Relaxed structures from a DFT study of one N2 molecule in amorphous Al2SiO5

They can include metastable forms, forms that only their symmetry keeps from distorting, and reference structures, such as a clean host or a free molecule. Many lattices were held, and may come from another functional. Learned potentials proposed many of the starting structures, and made any amorphous part.

A cell of the film with one added N2 (28 Al, 2 N, 70 O and 14 Si atoms), relaxed in r2SCAN+rVV10:
114
Lattice="10.8917 -0.079 0.1171 -0.082 11.3773 -0.0126 0.1169 -0.006 10.499" pbc="T T T"
Si 7.908 9.818 0.128
Al 9.36 3.264 0.238
O 0.707 11.291 0.319
O 1.874 6.285 0.389
O 6.233 6.264 0.445
O 1.741 8.82 0.499
Al 0.319 7.627 0.55
O 8.25 8.267 0.654
O 5.178 0.74 0.942
O 10.805 2.58 0.9
Al 3.791 2.041 1.028
Si 0.932 10.053 1.264
O 7.14 10.646 1.338
O 4.034 7.416 1.366
O 2.088 2.082 1.532
O 8.63 4.139 1.532
O 10.456 9.03 1.468
Al 2.86 6.029 1.834
Si 6.487 0.635 1.912
O 7.246 2.053 1.919
N 9.514 0.487 1.982
O 4.32 5.079 2.025
O 10.344 6.641 1.984
Si 0.867 2.991 2.074
Al 5.518 6.553 2.07
Al 9.039 7.918 2.229
O 1.326 4.559 2.259
O 1.747 10.256 2.629
Si 7.686 3.498 2.672
O 7.043 7.411 2.74
O 4.292 2.393 2.757
N 9.974 11.292 2.756
O 6.402 4.431 3.001
Al 0.503 5.917 3.066
O 2.121 6.73 3.289
O 0.141 2.528 3.409
O 6.055 0.374 3.467
Al 4.737 3.99 3.489
O 9.161 8.592 3.8
O 5 6.893 3.961
O 8.435 3.195 4.057
Al 4.418 1.342 4.205
Si 6.39 7.723 4.212
Al 2.224 10.026 4.252
Al 9.615 2.014 4.412
O 6.01 9.316 4.46
O 3.63 11.129 4.6
O 8.558 0.583 4.735
O 3.483 4.826 4.694
O 10.691 5.746 4.719
Al 7.049 10.886 4.698
Al 3.259 6.741 4.807
O 2.535 2.117 5.009
O 5.176 2.789 5.022
O 3.23 8.701 5.051
Si 8.794 8.362 5.338
O 0.836 10.281 5.284
O 7.459 7.382 5.39
Al 4.632 9.944 5.526
O 10.608 1.363 5.801
Al 2.857 3.673 5.862
O 8.288 9.833 5.85
Si 1.298 1.73 6.041
Si 0.115 6.606 5.966
O 5.898 11.323 5.994
O 1.711 6.946 6.093
O 10.032 7.836 6.214
Al 9.332 11.291 6.2
Al 5.542 3.466 6.59
O 4.083 6.751 6.597
O 1.261 3.256 6.725
O 6.069 5.086 6.835
Si 1 10.493 6.899
O 1.867 0.571 7.007
Al 2.962 8.172 7.067
O 4.496 9.284 7.155
O 3.896 3.433 7.28
O 10.522 5.553 7.276
Al 6.651 0.602 7.47
O 8.392 0.619 7.513
Si 5.186 6.158 7.643
O 1.802 9.355 7.611
O 10.381 10.719 7.555
O 6.476 2.373 7.679
O 8.522 3.98 7.66
Si 9.376 5.223 8.342
O 1.953 5.059 8.447
O 5.938 7.397 8.414
Al 0.745 3.464 8.489
Al 5.546 9.253 8.566
Si 7.627 3.082 8.669
O 5.716 11.172 8.707
O 0.145 1.734 8.833
Al 9.644 0.575 8.854
O 8.488 6.372 8.946
O 2.965 7.481 8.883
Al 3.426 3.904 8.973
O 4.59 5.331 8.98
Si 1.741 6.428 9.242
O 10.25 4.303 9.448
O 0.303 7.14 9.361
O 2.065 2.98 9.514
O 7.088 9.127 9.458
O 8.573 2.107 9.606
O 6.952 3.988 9.761
Al 7.302 7.287 9.8
O 4.444 9.509 9.988
O 9.101 10.753 9.996
Al 4.532 11.266 9.999
O 3.258 0.892 10.141
Al 1.476 1.461 10.267
Al 5.564 4.741 10.421
O 4.412 3.39 10.461
Al 3.418 8.225 10.507

A cell of the film with one added N2 (28 Al, 2 N, 70 O and 14 Si atoms), relaxed in r2SCAN+rVV10:
114
Lattice="10.8917 -0.079 0.1171 -0.082 11.3773 -0.0126 0.1169 -0.006 10.499" pbc="T T T"
Si 7.973 9.809 0.137
Al 9.38 3.215 0.181
O 0.676 11.313 0.323
O 6.245 6.301 0.449
O 1.873 6.26 0.491
O 1.719 8.86 0.607
Al 0.293 7.683 0.661
O 8.309 8.255 0.668
O 10.76 2.445 0.845
O 5.184 0.684 0.911
Al 3.802 2.021 0.987
Si 0.88 10.133 1.333
O 2.112 2.08 1.423
O 8.63 4.119 1.438
O 4.077 7.573 1.356
O 7.186 10.561 1.378
O 10.416 9.107 1.579
O 7.356 1.927 1.661
Si 6.531 0.57 1.828
Al 2.977 6.232 1.839
O 4.373 5.176 2.006
Al 5.542 6.671 2.036
Si 0.803 2.77 2.051
O 10.352 6.7 2.105
Al 9.021 7.968 2.309
O 1.029 4.32 2.426
Si 7.718 3.329 2.501
O 4.294 2.379 2.72
O 1.694 10.358 2.686
O 7.031 7.45 2.769
O 6.417 4.197 2.897
Al 0.514 5.829 3.089
O 0.215 1.85 3.202
O 2.138 6.675 3.294
O 6.131 0.429 3.415
Al 4.739 3.977 3.45
O 8.529 2.837 3.789
O 4.976 6.937 3.95
O 9.015 8.662 3.885
Al 4.586 1.321 4.136
Al 9.684 1.681 4.217
Si 6.344 7.782 4.227
Al 2.215 10.113 4.287
N 8.416 5.508 4.418
O 5.972 9.377 4.399
O 8.728 0.248 4.548
Al 7.077 10.837 4.647
O 3.648 11.201 4.595
O 3.521 4.852 4.699
O 10.899 5.675 4.819
Al 3.261 6.763 4.84
O 2.402 2.21 4.969
O 5.175 2.797 5.003
O 3.233 8.762 5.039
N 8.021 4.79 5.168
O 0.823 10.29 5.335
Si 8.705 8.379 5.431
O 7.305 7.49 5.496
Al 4.626 9.995 5.516
O 10.544 1.381 5.797
Al 2.808 3.704 5.837
O 6.007 0.014 5.925
Si 1.222 1.803 6.029
Si 0.157 6.631 6.018
O 8.216 9.807 6.032
O 1.729 7.056 6.151
O 9.98 7.789 6.197
Al 9.363 11.223 6.194
Al 5.499 3.5 6.572
O 4.075 6.796 6.63
O 1.203 3.328 6.729
O 6.029 5.109 6.877
Si 1.021 10.559 6.939
O 1.841 0.654 6.99
Al 2.967 8.223 7.105
O 4.539 9.316 7.137
O 3.858 3.481 7.263
Al 6.679 0.647 7.403
O 8.412 0.667 7.423
O 10.564 5.612 7.351
O 6.474 2.414 7.633
O 10.39 10.724 7.588
O 8.532 4.046 7.69
Si 5.166 6.188 7.684
O 1.874 9.463 7.665
Si 9.4 5.257 8.386
O 5.946 7.421 8.432
Al 0.74 3.494 8.482
O 1.947 5.105 8.511
Al 5.608 9.273 8.54
Si 7.598 3.138 8.644
O 5.778 11.193 8.648
Al 9.617 0.621 8.817
O 0.127 1.761 8.788
Al 3.417 3.932 8.976
O 4.564 5.374 9.024
O 8.513 6.415 8.962
O 2.931 7.526 8.951
Si 1.732 6.448 9.343
O 8.547 2.128 9.531
O 2.067 2.972 9.465
O 10.27 4.319 9.47
O 0.3 7.17 9.483
O 7.126 9.133 9.478
O 6.906 4.016 9.742
Al 7.322 7.306 9.811
O 4.47 9.559 9.928
Al 4.563 11.303 9.91
O 9.086 10.823 9.999
O 3.27 0.888 10.063
Al 1.47 1.459 10.213
O 4.406 3.401 10.465
Al 5.547 4.764 10.467
Al 3.395 8.361 10.499

A cell of the film with one added N2 (28 Al, 2 N, 70 O and 14 Si atoms), relaxed in r2SCAN+rVV10:
114
Lattice="10.8917 -0.079 0.1171 -0.082 11.3773 -0.0126 0.1169 -0.006 10.499" pbc="T T T"
Si 8.02 9.796 0.13
Al 9.386 3.256 0.258
O 1.812 6.279 0.443
O 6.28 6.254 0.45
O 0.699 11.355 0.419
Al 0.332 7.67 0.607
O 8.306 8.227 0.647
O 1.762 8.875 0.613
O 5.449 0.846 0.816
O 10.861 2.576 0.858
Al 3.895 2.049 1.022
O 4.027 7.315 1.249
Si 0.877 10.108 1.354
O 7.331 10.627 1.383
O 2.184 2.148 1.498
O 10.414 9.08 1.493
O 8.745 4.176 1.583
Al 2.875 5.985 1.832
Si 6.703 0.653 1.854
O 7.576 1.997 1.92
Si 0.902 2.943 2.057
O 4.351 5.067 2.102
Al 5.522 6.55 2.054
O 10.372 6.689 2.052
N 4.124 10.25 2.104
O 1.303 4.514 2.324
Al 9.034 7.929 2.265
N 4.853 9.422 2.255
O 4.414 2.327 2.748
Si 7.822 3.482 2.713
O 7.086 7.371 2.747
O 1.557 10.302 2.779
O 6.473 4.324 2.999
Al 0.53 5.914 3.091
O 0.17 2.283 3.293
O 2.166 6.708 3.296
O 6.212 0.378 3.41
Al 4.795 3.947 3.506
O 9.114 8.645 3.829
O 5.026 6.918 3.946
O 8.534 3.145 4.113
Al 4.702 1.265 4.165
Si 6.44 7.697 4.219
Al 2.228 10.1 4.329
Al 9.682 1.895 4.351
O 6.088 9.298 4.502
O 8.755 0.389 4.577
O 3.699 11.173 4.62
O 3.551 4.823 4.723
Al 7.171 10.817 4.663
O 10.744 5.733 4.756
Al 3.298 6.738 4.809
O 2.454 2.184 5.006
O 5.253 2.759 5.021
O 3.259 8.744 5.052
O 7.495 7.343 5.407
Si 8.811 8.352 5.375
O 0.844 10.313 5.372
Al 4.687 9.953 5.526
O 10.616 1.384 5.831
O 6.062 -0.004 5.918
Al 2.851 3.686 5.865
O 8.31 9.805 5.94
Si 0.163 6.613 5.987
Si 1.292 1.781 6.08
O 1.757 6.973 6.107
O 10.077 7.84 6.21
Al 9.437 11.241 6.18
Al 5.568 3.475 6.582
O 4.127 6.776 6.597
O 1.259 3.305 6.775
O 6.113 5.094 6.805
O 1.902 0.628 7.043
Si 1.06 10.542 6.975
Al 3.001 8.188 7.079
O 4.563 9.29 7.143
O 3.925 3.454 7.265
O 10.581 5.591 7.321
Al 6.723 0.616 7.41
O 8.46 0.651 7.436
O 8.574 3.986 7.645
Si 5.245 6.172 7.62
O 10.429 10.726 7.604
O 6.514 2.382 7.671
O 1.896 9.41 7.659
Si 9.415 5.223 8.35
O 5.999 7.405 8.401
Al 0.783 3.456 8.534
O 1.974 5.066 8.524
Si 7.684 3.078 8.646
Al 5.616 9.252 8.551
O 5.793 11.164 8.638
Al 9.681 0.598 8.832
O 0.189 1.733 8.841
O 8.514 6.368 8.938
O 2.959 7.484 8.91
Al 3.468 3.926 8.962
O 4.652 5.339 8.95
Si 1.726 6.442 9.293
O 0.313 7.204 9.405
O 2.156 2.921 9.464
O 10.275 4.304 9.466
O 7.129 9.131 9.498
O 8.617 2.095 9.586
O 7.038 3.978 9.767
Al 7.35 7.288 9.812
O 4.483 9.526 9.942
O 9.16 10.76 9.963
Al 4.662 11.291 9.975
O 3.354 0.852 10.223
Al 1.536 1.464 10.292
Al 5.639 4.748 10.371
O 4.463 3.429 10.461
Al 3.409 8.278 10.485

A cell of the film with one added N2 (28 Al, 2 N, 70 O and 14 Si atoms), relaxed in r2SCAN+rVV10:
114
Lattice="10.8917 -0.079 0.1171 -0.082 11.3773 -0.0126 0.1169 -0.006 10.499" pbc="T T T"
Si 7.854 9.811 0.095
Al 9.319 3.223 0.22
O 0.674 11.217 0.271
O 1.868 6.201 0.431
O 6.211 6.249 0.427
Al 0.319 7.557 0.576
O 1.735 8.77 0.556
O 8.159 8.265 0.657
O 5.163 0.86 0.886
O 10.666 2.401 0.906
Al 3.702 2.06 1.016
O 6.969 10.643 1.206
Si 0.859 10.013 1.261
O 8.558 4.166 1.443
O 4.072 7.495 1.357
O 10.416 8.942 1.439
O 2.001 1.999 1.516
Al 2.925 6.184 1.827
Si 6.455 0.659 1.858
O 10.31 6.544 1.945
O 7.386 1.975 1.95
O 4.291 5.127 2.045
Si 0.705 2.772 2.11
Al 5.539 6.541 2.066
Al 8.998 7.803 2.198
O 1.029 4.324 2.403
N 9.64 11.096 2.549
Si 7.706 3.501 2.636
O 4.211 2.403 2.744
O 1.618 10.242 2.652
O 7.056 7.364 2.759
O 6.363 4.351 2.953
N 8.699 10.756 3.039
Al 0.434 5.811 3.065
O 2.071 6.645 3.277
O 6.007 0.392 3.412
O 10.907 1.982 3.475
Al 4.688 3.985 3.475
O 9.279 8.346 3.798
O 8.538 3.35 4
O 4.992 6.887 3.959
Al 4.395 1.326 4.166
Si 6.378 7.724 4.217
Al 2.174 10.026 4.252
O 6 9.322 4.401
Al 9.541 2.065 4.507
Al 7.056 10.918 4.625
O 3.596 11.12 4.569
O 3.464 4.815 4.71
O 10.663 5.754 4.746
Al 3.224 6.717 4.815
O 8.386 0.804 4.96
O 2.465 2.109 5.009
O 5.132 2.771 5.004
O 3.2 8.688 5.017
Si 8.825 8.326 5.319
O 0.802 10.277 5.303
O 7.433 7.426 5.418
Al 4.617 9.93 5.482
O 8.37 9.869 5.664
O 10.549 1.396 5.897
Al 2.829 3.649 5.863
O 5.88 11.278 5.947
Si 0.096 6.603 5.989
Si 1.259 1.718 6.072
O 1.693 6.947 6.096
Al 9.364 -0.05 6.27
O 10.004 7.826 6.287
Al 5.507 3.459 6.567
O 4.054 6.746 6.594
O 1.244 3.251 6.747
O 6.038 5.079 6.811
Si 0.967 10.478 6.918
O 1.841 0.554 7.023
Al 2.939 8.165 7.064
O 4.476 9.271 7.122
O 3.873 3.404 7.284
O 10.527 5.536 7.3
Al 6.615 0.589 7.414
O 8.332 0.505 7.609
O 6.483 2.361 7.603
Si 5.16 6.148 7.632
O 1.782 9.34 7.622
O 10.349 10.695 7.58
O 8.517 3.975 7.65
Si 9.371 5.207 8.354
O 5.907 7.389 8.408
Al 0.713 3.439 8.498
O 1.952 5.044 8.456
Al 5.532 9.272 8.53
Si 7.601 3.066 8.63
O 5.668 11.188 8.657
O 0.112 1.707 8.82
Al 9.615 0.54 8.902
O 2.963 7.476 8.916
Al 3.381 3.888 8.976
O 4.561 5.319 8.959
O 8.477 6.353 8.957
Si 1.757 6.397 9.275
O 0.318 7.1 9.384
O 7.115 9.132 9.359
O 2.016 2.963 9.539
O 10.233 4.273 9.459
O 8.531 2.095 9.58
O 6.88 3.953 9.705
Al 7.274 7.282 9.768
O 4.456 9.55 9.972
Al 4.526 11.313 9.972
O 3.217 0.885 10.123
O 9.101 10.766 10.102
Al 1.419 1.413 10.257
Al 5.532 4.735 10.392
O 4.343 3.422 10.482
Al 3.423 8.289 10.491

A cell of the film with one added N2 (28 Al, 2 N, 70 O and 14 Si atoms), relaxed in r2SCAN+rVV10:
114
Lattice="11.0831 -0.0884 0.2983 -0.0924 10.9986 0.2826 0.3009 0.2823 11.0026" pbc="T T T"
O 2.739 7.21 0.784
Si 1.601 8.358 0.795
O 4.753 0.045 0.998
O 0.134 1.488 0.956
Si 4.101 6.343 0.951
O 0.191 7.765 1.237
Al 6.713 7.774 1.251
Al 9.55 1.32 1.427
Al 1.675 1.97 1.397
O 8.908 10.67 1.369
O 5.227 7.173 1.727
O 9.47 4.869 1.751
O 8.37 7.805 1.846
O 2.037 9.548 1.781
O 7.099 3.266 1.893
O 3.869 5.09 1.919
Al 9.823 6.767 1.886
O 6.575 9.387 2.091
O 1.82 3.545 2.28
Al 8.325 9.469 2.446
O 4.414 2.611 2.57
Si 5.466 10.493 2.586
Si 3.405 3.827 2.721
O 6.474 0.662 2.896
O 2.088 0.922 2.939
Al 8.525 3.866 2.869
O 9.193 2.144 2.995
Al 6.063 2.326 2.967
Al 2.679 10.23 3.211
O 4.337 9.91 3.526
O 9.786 6.639 3.648
Al 0.978 4.219 3.825
O 7.681 5.046 3.875
O 1.273 5.904 3.994
O 8.806 9.775 4.047
O 3.133 4.086 4.305
Al 0.103 7.097 4.33
O 0.747 2.507 4.381
O 10.08 4.072 4.378
O 0.103 8.827 4.427
Si 1.404 0.893 4.522
Al 10.06 2.22 4.564
O 6.623 2.816 4.599
O 10.834 0.305 4.739
O 2.102 10.293 4.944
Al 9.087 5.554 4.954
Si 10.053 9.796 5.022
O 5.278 6.049 5.119
Al 6.574 4.63 5.212
N 4.35 1.109 5.407
Al 3.906 4.924 5.6
Al 7.209 1.648 5.801
O 3.977 8.241 5.806
O 6.727 8.292 5.757
O 8.978 1.97 5.953
O 10.209 6.479 6.04
O 6.971 10.945 5.951
O 1.774 1.209 6.11
Si 5.335 7.438 6.078
Al 2.529 9.071 6.226
O 7.874 5.149 6.302
N 4.586 0.646 6.392
O 5.209 3.967 6.36
Si 7.479 9.544 6.47
O 9.233 9.629 6.518
O 2.7 5.296 6.696
O 1.157 8.124 6.904
O 6.804 2.25 7.419
Si 1.082 1.21 7.546
O 5.425 6.935 7.605
Al 10.62 6.997 7.64
Al 9.166 2.235 7.705
O 2.704 9.835 7.844
O 11.058 2.335 7.948
Si 5.697 3.405 7.85
O 0.457 5.672 8.007
Al 8.036 5.18 8.101
Si 2.105 5.532 8.133
O 7.44 9.405 8.089
O 0.221 10.768 8.06
O 9.273 3.891 8.249
Al 9.553 10.089 8.44
O 8.906 6.663 8.474
Al 1.113 9.148 8.458
O 8.982 0.738 8.574
O 4.308 3.006 8.579
O 6.502 4.536 8.619
O 2.127 1.465 8.73
O 10.507 8.389 8.805
Al 11.004 3.927 8.866
O 1.961 4.027 8.894
O 2.812 6.731 8.891
Al 4.538 7.04 9.095
Si 2.935 2.728 9.391
Al 3.483 9.986 9.4
O 4.389 0.445 9.527
O 4.823 8.818 9.476
Al 6.537 9.284 9.577
Al 9.036 7.837 9.886
O 9.074 9.664 10.122
O 1.941 9.276 10.181
Al 8.633 0.304 10.371
O 6.75 10.854 10.445
O 10.771 4.172 10.549
O 4.909 6.146 10.51
O 7.275 7.973 10.5
Si 5.542 0.852 10.555
O 6.096 2.346 10.566
O 8.157 4.766 10.619
O 8.771 2.034 11.022
O 2.982 2.557 10.976
O 9.881 6.744 10.99
Al 7.456 3.251 11.137
Si 9.642 5.128 11.11

A cell of the film with one added N2 (28 Al, 2 N, 70 O and 14 Si atoms), relaxed in r2SCAN+rVV10:
114
Lattice="11.0831 -0.0884 0.2983 -0.0924 10.9986 0.2826 0.3009 0.2823 11.0026" pbc="T T T"
O 2.88 7.322 0.743
Si 1.645 8.382 0.764
O 4.744 -0.006 0.942
Si 4.145 6.293 0.888
O 0.103 1.466 0.974
O 0.29 7.695 1.269
Al 6.731 7.735 1.273
Al 9.517 1.316 1.426
Al 1.651 1.919 1.424
O 8.86 10.674 1.362
O 3.705 4.997 1.705
O 2.026 9.638 1.7
O 9.477 4.876 1.755
O 5.325 6.954 1.758
O 7.099 3.301 1.883
Al 9.849 6.785 1.892
O 8.396 7.833 1.852
O 6.519 9.336 2.126
O 1.777 3.486 2.338
O 4.4 2.585 2.517
Al 8.279 9.492 2.458
Si 5.46 10.528 2.554
Si 3.388 3.808 2.686
O 6.528 0.691 2.775
Al 6.055 2.338 2.936
Al 8.525 3.87 2.88
O 2.058 0.894 2.964
O 9.16 2.119 2.996
Al 2.639 10.17 3.235
N 3.291 6.976 3.594
N 2.871 8.004 3.616
O 4.336 10.077 3.563
O 9.759 6.625 3.655
Al 0.82 4.157 3.776
O 7.646 5.03 3.891
O 8.805 9.818 4.042
O 1.156 5.798 4.057
O 3.29 4.133 4.256
O 0.69 2.492 4.429
O 9.993 4.029 4.356
Al 0.059 7.077 4.355
O 0.079 8.811 4.416
Si 1.421 0.893 4.553
Al 10.002 2.151 4.575
O 6.558 2.782 4.605
O 10.838 0.296 4.792
Al 9.042 5.55 4.968
Si 10.046 9.796 5.025
O 2.092 10.297 4.983
Al 6.56 4.597 5.239
O 5.311 6.072 5.178
Al 3.931 4.935 5.609
Al 7.11 1.608 5.828
O 6.815 8.248 5.774
O 6.851 10.907 5.944
O 8.902 1.936 5.962
O 4.101 8.322 5.975
O 1.897 1.26 6.107
O 10.16 6.491 6.057
Si 5.421 7.434 6.15
O 7.868 5.111 6.326
Al 2.594 9.116 6.261
O 5.203 3.981 6.398
Si 7.47 9.554 6.479
O 9.216 9.661 6.513
O 2.704 5.319 6.678
O 1.206 8.137 6.895
O 6.626 2.124 7.427
Si 1.14 1.22 7.518
Al 10.611 6.994 7.649
Al 9.257 2.224 7.679
O 5.543 6.905 7.663
O 11.107 2.348 7.894
Si 5.66 3.364 7.873
O 2.71 9.907 7.851
O 0.468 5.689 7.998
O 0.238 10.789 7.997
Al 8.041 5.154 8.131
Si 2.115 5.545 8.12
O 7.452 9.419 8.098
O 9.303 3.874 8.24
Al 1.121 9.173 8.427
Al 9.566 10.105 8.426
O 8.914 6.649 8.499
O 9.006 0.755 8.566
O 4.268 3.055 8.628
O 6.547 4.431 8.645
O 2.106 1.472 8.766
O 10.511 8.408 8.773
Al 11.032 3.935 8.863
O 1.941 4.042 8.89
O 2.837 6.732 8.882
Al 4.557 7.065 9.076
Si 2.905 2.743 9.424
Al 3.491 10.014 9.401
O 4.411 0.475 9.48
O 4.827 8.839 9.46
Al 6.542 9.296 9.581
Al 9.043 7.855 9.888
O 1.936 9.277 10.15
O 9.105 9.682 10.112
Al 8.638 0.32 10.357
O 4.976 6.146 10.449
O 6.766 10.871 10.426
Si 5.552 0.861 10.53
O 10.783 4.194 10.544
O 7.286 8.001 10.519
O 6.089 2.356 10.594
O 8.175 4.792 10.608
O 8.771 2.053 11.007
O 2.94 2.558 11.005
O 9.9 6.77 11.002
Al 7.457 3.276 11.121
Si 9.656 5.148 11.112

A cell of the film with one added N2 (28 Al, 2 N, 70 O and 14 Si atoms), relaxed in r2SCAN+rVV10:
114
Lattice="11.0831 -0.0884 0.2983 -0.0924 10.9986 0.2826 0.3009 0.2823 11.0026" pbc="T T T"
O 2.882 7.271 0.8
Si 1.666 8.336 0.796
Si 4.204 6.323 0.918
O 4.742 0.037 0.977
O 0.127 1.564 0.993
O 0.276 7.679 1.223
Al 6.747 7.743 1.261
Al 9.543 1.347 1.407
Al 1.706 1.97 1.39
O 8.916 10.694 1.361
O 3.882 4.947 1.644
O 9.49 4.877 1.752
O 5.341 7.016 1.815
O 8.413 7.842 1.826
O 2.021 9.535 1.803
O 7.07 3.293 1.896
Al 9.846 6.784 1.87
O 6.563 9.372 2.061
O 1.891 3.539 2.284
Al 8.311 9.498 2.43
O 4.401 2.543 2.57
Si 5.465 10.489 2.563
Si 3.487 3.849 2.691
O 6.486 0.651 2.867
O 2.106 0.901 2.901
Al 8.501 3.885 2.865
O 9.102 2.117 2.968
Al 6.061 2.315 2.969
Al 2.693 10.226 3.212
O 4.348 9.899 3.513
Al 0.777 4.195 3.566
O 9.754 6.671 3.643
O 1.202 5.857 3.765
O 7.653 5.078 3.857
O 8.786 9.77 4.04
O 0.64 2.445 4.13
O 3.473 4.284 4.223
O 9.985 4.051 4.276
Al 0.117 7.086 4.266
O 0.099 8.811 4.43
Si 1.365 0.899 4.456
Al 9.971 2.147 4.514
O 6.604 2.822 4.608
O 10.806 0.275 4.725
Al 9.068 5.583 4.931
O 2.103 10.332 4.948
Si 10.035 9.771 5.012
Al 6.573 4.661 5.204
O 5.356 6.135 5.159
Al 3.983 5.046 5.639
N 1.229 4.129 5.712
O 6.768 8.353 5.743
Al 7.171 1.683 5.839
O 4.013 8.306 5.813
O 1.694 1.334 6.038
O 8.964 1.979 5.973
O 10.293 6.438 6.023
O 6.869 10.988 6.016
Si 5.381 7.519 6.087
Al 2.568 9.135 6.235
N 0.317 4.215 6.346
O 7.902 5.164 6.287
O 5.242 4.025 6.383
Si 7.469 9.603 6.492
O 9.217 9.663 6.509
O 2.846 5.512 6.792
O 1.202 8.166 6.907
Si 1.083 1.226 7.525
O 6.8 2.284 7.456
O 5.482 7.04 7.619
Al 10.659 7.042 7.629
Al 9.148 2.247 7.745
O 2.733 9.904 7.846
Si 5.715 3.464 7.87
O 0.245 10.775 8.028
O 11.013 2.267 8.112
Al 8.058 5.216 8.086
O 7.465 9.423 8.105
Si 2.159 5.639 8.222
O 0.514 5.817 8.15
O 9.263 3.908 8.281
O 8.937 6.696 8.447
Al 9.567 10.104 8.44
Al 1.143 9.178 8.461
O 8.952 0.729 8.565
O 2.186 1.498 8.65
O 4.329 3.08 8.597
O 6.529 4.593 8.626
O 10.525 8.428 8.792
Al 11.015 3.976 8.854
O 1.98 4.072 8.854
O 2.862 6.812 9.013
Al 4.596 7.134 9.098
Si 2.947 2.758 9.363
Al 3.504 10.045 9.406
O 4.413 0.51 9.498
O 4.854 8.898 9.491
Al 6.572 9.324 9.599
Al 9.054 7.859 9.878
O 9.096 9.683 10.128
O 1.976 9.296 10.188
Al 8.64 0.325 10.365
O 10.79 4.194 10.545
O 5.063 6.244 10.467
O 7.299 8.001 10.508
O 6.765 10.895 10.455
Si 5.55 0.887 10.554
O 6.09 2.383 10.583
O 8.167 4.796 10.641
O 2.961 2.556 10.941
O 8.767 2.06 11.007
O 9.891 6.761 10.984
Al 7.453 3.284 11.143
Si 9.658 5.144 11.108

A cell of the film with one added N2 (28 Al, 2 N, 70 O and 14 Si atoms), relaxed in r2SCAN+rVV10:
114
Lattice="10.8393 -0.0528 -0.0692 -0.0423 11.0346 0.3796 -0.0398 0.3741 11.6081" pbc="T T T"
Al 4.517 9.587 0.361
O 4.174 0.262 0.521
O 2.969 8.853 0.522
Si 4.448 4.246 0.635
O 5.708 5.228 0.701
O 6.984 7.506 0.711
O 7.42 0.586 0.821
O 0.267 8.738 0.811
Al 9.786 9.815 0.834
O 10.223 0.435 0.907
Si 0.453 4.012 1.432
Si 1.704 8.939 1.518
O 0.203 5.531 1.747
O 10.099 2.951 1.799
O 5.442 9.464 1.879
O 1.763 3.296 2.005
Al 6.963 8.623 1.986
O 7.005 2.93 2.062
O 8.622 9.266 2.059
Si 7.237 1.375 2.158
Si 10.154 1.379 2.162
O 4.383 3.878 2.27
O 1.56 10.287 2.384
O 2.025 7.721 2.702
Al 4.488 10.905 2.684
O 6.058 0.628 3.041
O 3.306 1.216 3.019
O 8.687 1.181 2.998
Al 3.081 2.952 3.038
Al 6.02 3.888 3.079
Al 0.616 6.587 3.072
Al 1.881 0.162 3.434
O 0.223 1.028 3.539
O 6.728 5.33 3.586
O 10.249 7.496 3.689
O 7.257 7.923 3.655
Al 8.983 8.592 3.702
O 3.635 9.775 3.811
O 4.789 7.062 3.938
Al 3.345 7.999 3.945
O 1.45 5.526 4.176
Si 6.312 6.693 4.29
O 5.524 2.813 4.403
Al 9.335 0.675 4.654
O 3.015 3.531 4.795
O 9.014 9.941 4.806
Al 5.996 0.938 4.851
N 9.479 3.002 4.872
N 9.233 4.085 4.913
Si 1.923 4.739 5.448
O 7.687 1.134 5.567
O 5.425 10.274 5.571
O 2.074 10.889 5.551
Si 4.466 3.111 5.74
O 2.96 8.245 5.683
Al 3.628 9.948 5.716
O 6.749 6.556 5.882
O 4.668 1.475 6.005
O 10.31 0.164 6.078
O 5.068 4.55 6.187
O 0.828 4.08 6.425
O 2.776 5.709 6.466
Al 9.138 9.71 6.635
O 9.312 7.917 6.737
O 7.449 9.461 6.972
Al 1.067 10.742 7.007
Al 7.523 7.673 7.074
Al 6.521 4.999 7.159
Al 2.182 7.527 7.169
Al 7.567 1.702 7.327
O 3.6 3.024 7.296
O 7.187 3.384 7.343
Al 5.753 9.863 7.295
Al 3.675 1.082 7.485
O 1.08 9.019 7.476
O 3.932 10.318 7.515
O 1.897 0.948 7.679
Al 3.697 4.764 7.7
O 6.297 0.356 7.836
O 0.686 6.595 7.798
O 5.786 8.121 7.901
Al 0.729 4.836 8.012
O 7.708 6.145 8.08
Al 10.496 7.995 8.097
O 8.846 1.14 8.378
O 5.14 5.575 8.387
O 9.72 9.728 8.449
O 3.311 7.442 8.513
Si 4.836 7.168 8.824
O 2.315 4.749 8.922
O 0.278 3.154 8.956
Al 1.267 1.673 9.152
O 9.696 4.92 9.247
O 4.241 1.148 9.253
Si 5.747 0.446 9.375
Si 8.638 6.178 9.433
O 9.56 7.45 9.503
Si 9.615 10.967 9.46
O 0.253 0.431 9.712
O 6.629 1.582 10.02
Si 10.145 3.621 10.107
O 2.299 2.41 10.428
O 5.327 7.27 10.357
O 5.458 10.106 10.529
Al 2.188 4.212 10.574
O 7.666 5.932 10.685
O 9.067 2.735 10.775
Al 8.079 1.325 10.906
Al 3.908 1.852 10.905
O 8.812 10.709 10.916
O 0.462 4.224 11.303
O 4.677 3.299 11.381
Si 6.429 6.705 11.409
O 3.031 5.221 11.685
